Relaxed crystal structures

NiInCr4Se8 (F-43m), relaxed in r2SCAN:
{"group": "F-43m", "cell": {"a": 10.596}, "sites": [["Ni", "4a", 0, 0, 0], ["In", "4c", 0.25, 0.25, 0.25], ["Cr", "16e", 0.6304, 0.6304, 0.6304], ["Se", "16e", 0.3895, 0.3895, 0.3895], ["Se", "16e", 0.8693, 0.8693, 0.8693]]}

InCr(BO3)2 (R-3), relaxed in r2SCAN:
{"group": "R-3", "cell": {"a": 4.709, "c": 14.902}, "sites": [["In", "3a", 0, 0, 0], ["Cr", "3b", 0, 0, 0.5], ["B", "6c", 0, 0, 0.2442], ["O", "18f", 0.0201, 0.3016, 0.2458]]}

In3CrO6 (R-3), relaxed in r2SCAN:
{"group": "R-3", "cell": {"a": 8.951, "c": 10.568}, "sites": [["In", "18f", 0.0421, 0.2667, 0.2068], ["Cr", "3a", 0, 0, 0], ["Cr", "3b", 0, 0, 0.5], ["O", "18f", 0.0245, 0.2043, 0.4031], ["O", "18f", 0.0269, 0.1849, 0.8825]]}

In3CrO6 (Ia-3), relaxed in r2SCAN:
{"group": "Ia-3", "cell": {"a": 9.939}, "sites": [["Cr", "8b", 0.25, 0.25, 0.25], ["In", "24d", 0.4644, 0, 0.25], ["O", "48e", 0.3832, 0.1624, 0.3787]]}

InCrCl6 (C2), relaxed in r2SCAN:
{"group": "C2", "cell": {"a": 6.271, "b": 10.849, "c": 6.416, "beta": 108.43}, "sites": [["In", "2a", 0, 0, 0], ["Cr", "2a", 0, 0.6668, 0], ["Cl", "4c", 0.2152, 0.823, 0.2279], ["Cl", "4c", 0.233, 0.6603, 0.7746], ["Cl", "4c", 0.2358, 0.5172, 0.2269]]}

LiInCr4S8 (F-43m), relaxed in r2SCAN:
{"group": "F-43m", "cell": {"a": 10.188}, "sites": [["Li", "4a", 0, 0, 0], ["In", "4c", 0.25, 0.25, 0.25], ["Cr", "16e", 0.6295, 0.6295, 0.6295], ["S", "16e", 0.3892, 0.3892, 0.3892], ["S", "16e", 0.863, 0.863, 0.863]]}

KInCr2O8 (R-3), relaxed in r2SCAN:
{"group": "R-3", "cell": {"a": 5.174, "c": 22.244}, "sites": [["K", "3a", 0, 0, 0], ["In", "3b", 0, 0, 0.5], ["Cr", "6c", 0, 0, 0.2467], ["O", "6c", 0, 0, 0.3185], ["O", "18f", 0.0202, 0.3728, 0.89]]}

KInCr2O8 (C2/m), relaxed in r2SCAN:
{"group": "C2/m", "cell": {"a": 8.766, "b": 5.653, "c": 7.839, "beta": 94.57}, "sites": [["K", "2c", 0, 0, 0.5], ["In", "2a", 0, 0, 0], ["Cr", "4i", 0.3768, 0, 0.2129], ["O", "4i", 0.2425, 0, 0.0555], ["O", "4i", 0.3076, 0, 0.3948], ["O", "8j", 0.4835, 0.242, 0.1977]]}
